Relaxed structures: I-42m Cu2CdGeTe4(001) on Fm-3m MgO(100)

1 cell of Cu2CdGeTe4(001) on 4 of MgO(100), with [100] along [011]; the film is strained by −3.8% and −3.8% in the plane and +5.1% along its normal. The learned potential PET-MAD placed the film on the substrate, for up to three pairs of terminations. DFT then relaxed up to 6 Å on each side of the interface, with the rest of the substrate held and the rest of the film rigid, and the same atoms of each slab alone.

The interface (4 Cd, 8 Cu, 4 Ge, 36 Mg, 36 O and 16 Te atoms), relaxed in r2SCAN+rVV10:
104
Lattice="5.9181 0 0 0 5.9181 0 0 0 56" pbc="T T F"
Mg 2.956 0 6.942
Mg 5.915 0 6.942
O 1.477 1.479 6.926
O 4.436 1.479 6.926
Mg 2.956 2.959 6.942
Mg 5.915 2.959 6.942
O 1.477 4.438 6.926
O 4.436 4.438 6.926
O 2.956 -0.001 9.049
O 5.915 -0.001 9.049
Mg 1.477 1.479 9.03
Mg 4.436 1.479 9.03
O 2.956 2.958 9.049
O 5.915 2.958 9.049
Mg 1.477 4.438 9.03
Mg 4.436 4.438 9.03
Mg 2.957 0 11.124
Mg 5.916 0 11.124
O 1.478 1.479 11.142
O 4.437 1.479 11.142
Mg 2.957 2.959 11.124
Mg 5.916 2.959 11.124
O 1.478 4.438 11.142
O 4.437 4.438 11.142
O 0 0 13.225
O 2.959 0 13.225
Mg 1.48 1.48 13.225
Mg 4.439 1.48 13.225
O 0 2.959 13.225
O 2.959 2.959 13.225
Mg 1.48 4.439 13.225
Mg 4.439 4.439 13.225
Mg 0 0 15.317
Mg 2.959 0 15.317
O 1.48 1.48 15.317
O 4.439 1.48 15.317
Mg 0 2.959 15.317
Mg 2.959 2.959 15.317
O 1.48 4.439 15.317
O 4.439 4.439 15.317
O 0 0 17.409
O 2.959 0 17.409
Mg 1.48 1.48 17.409
Mg 4.439 1.48 17.409
O 0 2.959 17.409
O 2.959 2.959 17.409
Mg 1.48 4.439 17.409
Mg 4.439 4.439 17.409
O 1.48 1.48 19.512
O 4.438 1.48 19.515
Mg 0 2.961 19.51
Mg 2.959 2.961 19.509
O 1.48 4.439 19.507
O 4.438 4.439 19.511
Mg 0 5.916 19.509
Mg 2.959 5.916 19.51
Mg 1.479 1.48 21.616
Mg 4.438 1.48 21.606
O 0.006 2.97 21.614
O 2.953 2.97 21.612
Mg 1.48 4.439 21.601
Mg 4.438 4.439 21.622
O 0.006 5.908 21.612
O 2.953 5.908 21.614
Mg 2.974 0.028 23.725
Mg 5.892 0.032 23.701
O 1.479 1.48 23.688
O 4.438 1.48 23.681
Mg 2.985 2.928 23.701
Mg 5.903 2.931 23.725
O 4.438 4.439 23.731
O 1.48 4.439 23.821
Cu 1.479 4.442 25.87
Te 2.987 0.224 26.887
Te 5.884 2.746 26.887
Cd 4.435 4.444 28.544
Ge 1.475 1.484 28.593
Te 0.065 0.071 30.276
Te 2.882 2.901 30.275
Cu 4.433 1.488 31.69
Cu 1.474 4.446 31.684
Te 5.841 3.04 33.116
Te 3.033 5.843 33.116
Cd 1.477 1.482 34.824
Ge 4.436 4.441 34.824
Te 3.027 3.043 36.53
Te 5.836 5.847 36.531
Cu 4.433 1.487 37.959
Cu 1.473 4.447 37.965
Te 2.882 0.081 39.391
Te 0.074 2.884 39.391
Ge 1.477 1.482 41.098
Cd 4.436 4.441 41.099
Te 0.068 0.084 42.805
Te 2.877 2.888 42.805
Cu 4.433 1.488 44.239
Cu 1.474 4.446 44.233
Te 5.854 3.008 45.659
Te 3.014 5.881 45.658
Ge 4.433 4.442 47.312
Cd 1.474 1.484 47.467
Cu 4.412 1.481 49.146
Te 2.873 3.315 49.071
Te 0.058 5.584 49.072

The strained slab of I-42m Cu2CdGeTe4(001) alone (4 Cd, 8 Cu, 4 Ge and 16 Te atoms), relaxed in r2SCAN+rVV10:
32
Lattice="5.9181 0 0 0 5.9181 0 0 0 35.84" pbc="T T F"
Cu 1.478 4.444 6.728
Te 3.029 0.338 6.803
Te 5.84 2.635 6.801
Cd 4.426 4.438 8.434
Ge 1.469 1.48 8.572
Te 0.05 0.044 10.23
Te 2.885 2.916 10.23
Cu 4.426 1.48 11.648
Cu 1.467 4.438 11.642
Te 5.835 3.033 13.074
Te 3.027 5.836 13.074
Cd 1.47 1.475 14.783
Ge 4.43 4.434 14.782
Te 3.021 3.036 16.488
Te 5.829 5.84 16.489
Cu 4.426 1.479 17.917
Cu 1.467 4.439 17.923
Te 2.875 0.074 19.349
Te 0.068 2.877 19.349
Ge 1.471 1.475 21.056
Cd 4.429 4.434 21.057
Te 0.061 0.077 22.763
Te 2.87 2.881 22.764
Cu 4.426 1.48 24.198
Cu 1.467 4.438 24.192
Te 5.847 3.001 25.617
Te 3.007 5.874 25.616
Ge 4.426 4.435 27.27
Cd 1.468 1.477 27.425
Te 2.866 3.308 29.029
Te 0.051 5.577 29.03
Cu 4.405 1.474 29.104
